Relaxed structures: I-42d CdSnP2(110) on Pna21 BiInO3(100)

2 cells of CdSnP2(110) on 2 of BiInO3(100), with [1-10] along [001]; the film is strained by −0.4% and −2.8% in the plane and +1.6% along its normal. The learned potential PET-MAD placed the film on the substrate, for up to three pairs of terminations. DFT then relaxed up to 6 Å on each side of the interface, with the rest of the substrate held and the rest of the film rigid, and the same atoms of each slab alone.

The interface (28 Bi, 22 Cd, 28 In, 84 O, 44 P and 22 Sn atoms), relaxed in r2SCAN+rVV10:
228
Lattice="0 8.3225 0 -11.2366 0 0 0 0 57.6" pbc="T T F"
O -7.404 5.842 7.104
O -1.785 5.842 7.104
O -7.299 1.858 7.174
O -1.681 1.858 7.174
Bi -8.197 0.002 7.635
Bi -2.579 0.002 7.635
O -10.504 3.949 7.802
O -4.886 3.949 7.802
In -5.674 5.933 8.226
In -0.056 5.933 8.226
In -11.212 2.031 8.297
In -5.594 2.031 8.297
Bi -8.383 4.308 8.293
Bi -2.765 4.308 8.293
O -6.259 8.033 8.488
O -0.64 8.033 8.488
O -9.364 6.187 9.067
O -3.746 6.187 9.067
O -9.441 1.15 9.19
O -3.823 1.15 9.19
O -6.72 5.354 9.989
O -1.101 5.354 9.989
O -6.467 1.953 10.25
O -0.849 1.953 10.25
O -9.111 3.852 10.789
O -3.492 3.852 10.789
Bi -5.655 8.252 10.8
Bi -0.037 8.252 10.8
In -8.456 1.85 11.065
In -2.838 1.85 11.065
In -8.458 5.98 11.105
In -2.839 5.98 11.105
O -7.795 8.021 11.383
O -2.177 8.021 11.383
Bi -5.622 4.11 11.514
Bi -0.004 4.11 11.514
O -10.337 6.107 12.108
O -4.718 6.107 12.108
O -10.143 1.204 12.343
O -4.524 1.204 12.343
O -7.333 5.366 12.871
O -1.715 5.366 12.871
O -7.53 1.941 13.119
O -1.912 1.941 13.119
Bi -8.42 8.309 13.749
Bi -2.802 8.309 13.749
O -10.594 3.872 13.822
O -4.975 3.872 13.822
In -11.235 1.855 14.101
In -5.616 1.855 14.101
In -5.62 6.017 14.099
In -0.002 6.017 14.099
O -6.261 8.034 14.378
O -0.643 8.034 14.378
Bi -8.435 4.148 14.45
Bi -2.816 4.148 14.45
O -9.325 6.102 15.08
O -3.706 6.102 15.08
O -9.521 1.204 15.329
O -3.903 1.204 15.329
O -6.712 5.366 15.857
O -1.094 5.366 15.857
O -6.516 1.941 16.105
O -0.897 1.941 16.105
Bi -5.625 8.309 16.735
Bi -0.007 8.309 16.735
O -9.07 3.872 16.808
O -3.452 3.872 16.808
In -8.429 1.855 17.086
In -2.811 1.855 17.086
In -8.425 6.017 17.085
In -2.807 6.017 17.085
Bi -11.229 4.148 17.436
Bi -5.611 4.148 17.436
O -7.784 8.034 17.363
O -2.166 8.034 17.363
O -10.339 6.102 18.066
O -4.721 6.102 18.066
O -10.143 1.204 18.314
O -4.524 1.204 18.314
O -7.333 5.366 18.843
O -1.715 5.366 18.843
O -7.53 1.941 19.091
O -1.912 1.941 19.091
Bi -8.42 8.309 19.721
Bi -2.802 8.309 19.721
O -10.594 3.872 19.794
O -4.975 3.872 19.794
In -11.235 1.855 20.072
In -5.616 1.855 20.072
In -5.62 6.017 20.07
In -0.002 6.017 20.07
O -6.261 8.034 20.349
O -0.643 8.034 20.349
Bi -8.435 4.148 20.422
Bi -2.816 4.148 20.422
O -9.325 6.102 21.052
O -3.706 6.102 21.052
O -9.521 1.204 21.3
O -3.903 1.204 21.3
O -6.712 5.366 21.828
O -1.094 5.366 21.828
O -0.961 1.902 22.042
O -6.537 1.918 22.065
Bi -11.227 0.018 22.73
Bi -5.62 8.259 22.665
O -8.923 3.826 22.81
O -3.377 3.868 22.817
In -8.369 1.752 23.105
In -2.804 1.816 23.097
In -8.343 6.04 23.11
In -2.751 6.002 23.063
Bi -11.04 3.979 23.254
Bi -5.517 4.066 23.301
O -7.737 8.047 23.405
O -2.212 8.029 23.431
O -10.312 6.022 23.856
O -4.732 6.092 23.89
O -4.592 1.302 24.092
O -10.227 1.538 24.052
O -7.459 5.362 25.002
O -2.026 1.94 25.209
O -1.996 5.746 25.167
O -7.571 2.072 25.441
O -5.036 3.894 25.542
O -10.898 3.911 25.57
O -0.433 8.058 25.631
In -11.172 6.03 25.748
In -5.661 6.086 25.792
Bi -2.558 8.126 25.788
In -5.479 1.805 25.86
In -0.021 1.827 25.867
O -6.151 8.105 26.081
Bi -8.298 0.159 26.466
Bi -8.57 3.906 26.479
Bi -3.032 4.184 26.534
O -9.669 1.878 27.243
O -4.117 5.957 27.186
O -9.886 6.124 27.386
O -4.249 2.043 27.511
P -1.375 0.023 28.578
P -6.878 4.201 28.701
P -6.891 0.093 28.9
P -1.165 4.259 28.892
Cd -5.382 6.271 29.032
Sn -11.082 6.423 29.015
Cd -11.094 2.004 29.096
Sn -5.456 2.206 29.107
Cd -2.467 0.092 30.876
Cd -8.142 4.277 30.917
Sn -2.546 4.229 30.992
P -9.622 6.347 31.035
Sn -8.222 0.082 31.052
P -9.586 2.167 31.105
P -3.962 2.157 31.086
P -3.934 6.317 31.089
P -6.786 0.055 33.107
P -1.203 0.12 33.149
P -1.19 4.22 33.109
P -6.825 4.286 33.148
Sn -5.368 6.319 33.149
Sn -11.008 2.168 33.166
Cd -5.393 2.186 33.196
Cd -11.012 6.335 33.182
P -9.609 2.199 35.236
P -3.991 6.36 35.236
Cd -8.174 0.092 35.265
Sn -2.562 0.085 35.273
P -3.977 2.138 35.309
Sn -8.18 4.246 35.273
Cd -2.556 4.253 35.265
P -9.596 6.299 35.309
P -6.801 0.119 37.428
P -1.167 0.058 37.356
Cd -10.984 2.174 37.399
Sn -5.371 2.166 37.391
P -6.785 4.219 37.356
P -1.183 4.28 37.428
Sn -10.989 6.327 37.391
Cd -5.365 6.335 37.399
Sn -8.18 0.085 39.518
Cd -2.556 0.092 39.51
P -3.991 2.199 39.481
Sn -2.562 4.246 39.518
Cd -8.174 4.253 39.51
P -9.609 6.36 39.481
P -9.596 2.138 39.554
P -3.977 6.299 39.554
P -6.785 0.058 41.601
Sn -10.989 2.166 41.636
Cd -5.365 2.174 41.644
P -1.167 4.219 41.601
Cd -10.984 6.335 41.644
Sn -5.371 6.327 41.636
P -1.183 0.119 41.673
P -6.801 4.28 41.673
P -9.609 2.199 43.727
P -3.991 6.36 43.727
Cd -8.174 0.092 43.756
Sn -2.562 0.085 43.763
P -3.977 2.138 43.799
Sn -8.18 4.246 43.763
Cd -2.556 4.253 43.756
P -9.596 6.299 43.799
Cd -11.013 2.179 45.849
Cd -5.395 6.34 45.849
P -6.832 0.123 45.92
P -1.198 0.055 45.883
Sn -5.384 2.161 45.861
P -6.816 4.216 45.883
P -1.214 4.285 45.92
Sn -11.002 6.322 45.861
P -3.978 2.184 47.931
P -9.597 6.345 47.931
Sn -8.231 0.114 48.025
P -9.614 2.203 48.021
Sn -2.613 4.276 48.025
P -3.995 6.365 48.021
Cd -2.49 0.109 48.151
Cd -8.109 4.27 48.151
Sn -0.187 2.08 49.714
Cd -5.766 2.263 49.715
Sn -5.806 6.241 49.714
Cd -0.147 6.424 49.715
P -7.001 0.048 50.219
P -1.383 4.209 50.219
P -1.377 0.149 50.511
P -6.995 4.311 50.511

The strained slab of I-42d CdSnP2(110) alone (22 Cd, 44 P and 22 Sn atoms), relaxed in r2SCAN+rVV10:
88
Lattice="0 8.3225 0 -11.2366 0 0 0 0 35.84" pbc="T T F"
P -1.379 0.048 6.911
P -6.997 4.208 6.911
P -7 0.147 7.197
P -1.382 4.309 7.197
Cd -0.168 2.096 7.717
Sn -5.813 2.279 7.731
Cd -5.786 6.257 7.717
Sn -0.195 6.441 7.73
Cd -2.483 0.062 9.278
Cd -8.102 4.223 9.279
Sn -8.223 0.075 9.395
P -3.986 2.138 9.414
Sn -2.605 4.236 9.394
P -9.605 6.299 9.414
P -9.606 2.162 9.495
P -3.988 6.323 9.495
P -6.831 0.057 11.505
P -1.213 4.219 11.505
P -1.202 0.121 11.553
Sn -11.008 2.178 11.572
Cd -5.393 2.159 11.591
P -6.82 4.282 11.553
Cd -11.012 6.32 11.591
Sn -5.39 6.339 11.572
P -9.612 2.194 13.642
P -3.994 6.355 13.642
Cd -8.177 0.087 13.671
Sn -2.564 0.08 13.679
P -3.98 2.132 13.715
Sn -8.183 4.241 13.679
Cd -2.559 4.248 13.671
P -9.599 6.293 13.715
P -6.804 0.113 15.833
P -1.17 0.053 15.761
Cd -10.986 2.169 15.805
Sn -5.373 2.161 15.797
P -6.788 4.214 15.761
P -1.186 4.275 15.833
Sn -10.992 6.322 15.797
Cd -5.368 6.33 15.805
Sn -8.183 0.08 17.924
Cd -2.559 0.087 17.916
P -3.994 2.194 17.887
Cd -8.177 4.248 17.916
Sn -2.564 4.241 17.924
P -9.612 6.355 17.887
P -9.599 2.132 17.96
P -3.98 6.293 17.96
P -6.788 0.053 20.006
Sn -10.992 2.161 20.042
P -1.17 4.214 20.006
Sn -5.373 6.322 20.042
P -1.186 0.113 20.078
Cd -5.368 2.169 20.05
P -6.804 4.275 20.078
Cd -10.986 6.33 20.05
P -9.612 2.194 22.132
P -3.994 6.355 22.132
Cd -8.177 0.087 22.161
Sn -2.564 0.08 22.169
P -3.98 2.132 22.205
Sn -8.183 4.241 22.169
Cd -2.559 4.248 22.161
P -9.599 6.293 22.205
P -1.201 0.049 24.289
P -6.835 0.118 24.326
Cd -11.016 2.173 24.255
Sn -5.387 2.156 24.267
P -6.819 4.211 24.289
P -1.216 4.28 24.326
Sn -11.005 6.317 24.267
Cd -5.398 6.334 24.255
P -3.981 2.179 26.337
P -9.599 6.34 26.337
Sn -8.234 0.109 26.431
P -9.616 2.198 26.427
Sn -2.616 4.27 26.431
P -3.998 6.359 26.427
Cd -2.493 0.103 26.557
Cd -8.111 4.264 26.557
Sn -0.19 2.075 28.119
Cd -5.769 2.258 28.121
Sn -5.809 6.236 28.119
Cd -0.15 6.419 28.121
P -7.004 0.043 28.625
P -1.386 4.204 28.625
P -1.379 0.144 28.916
P -6.998 4.305 28.916
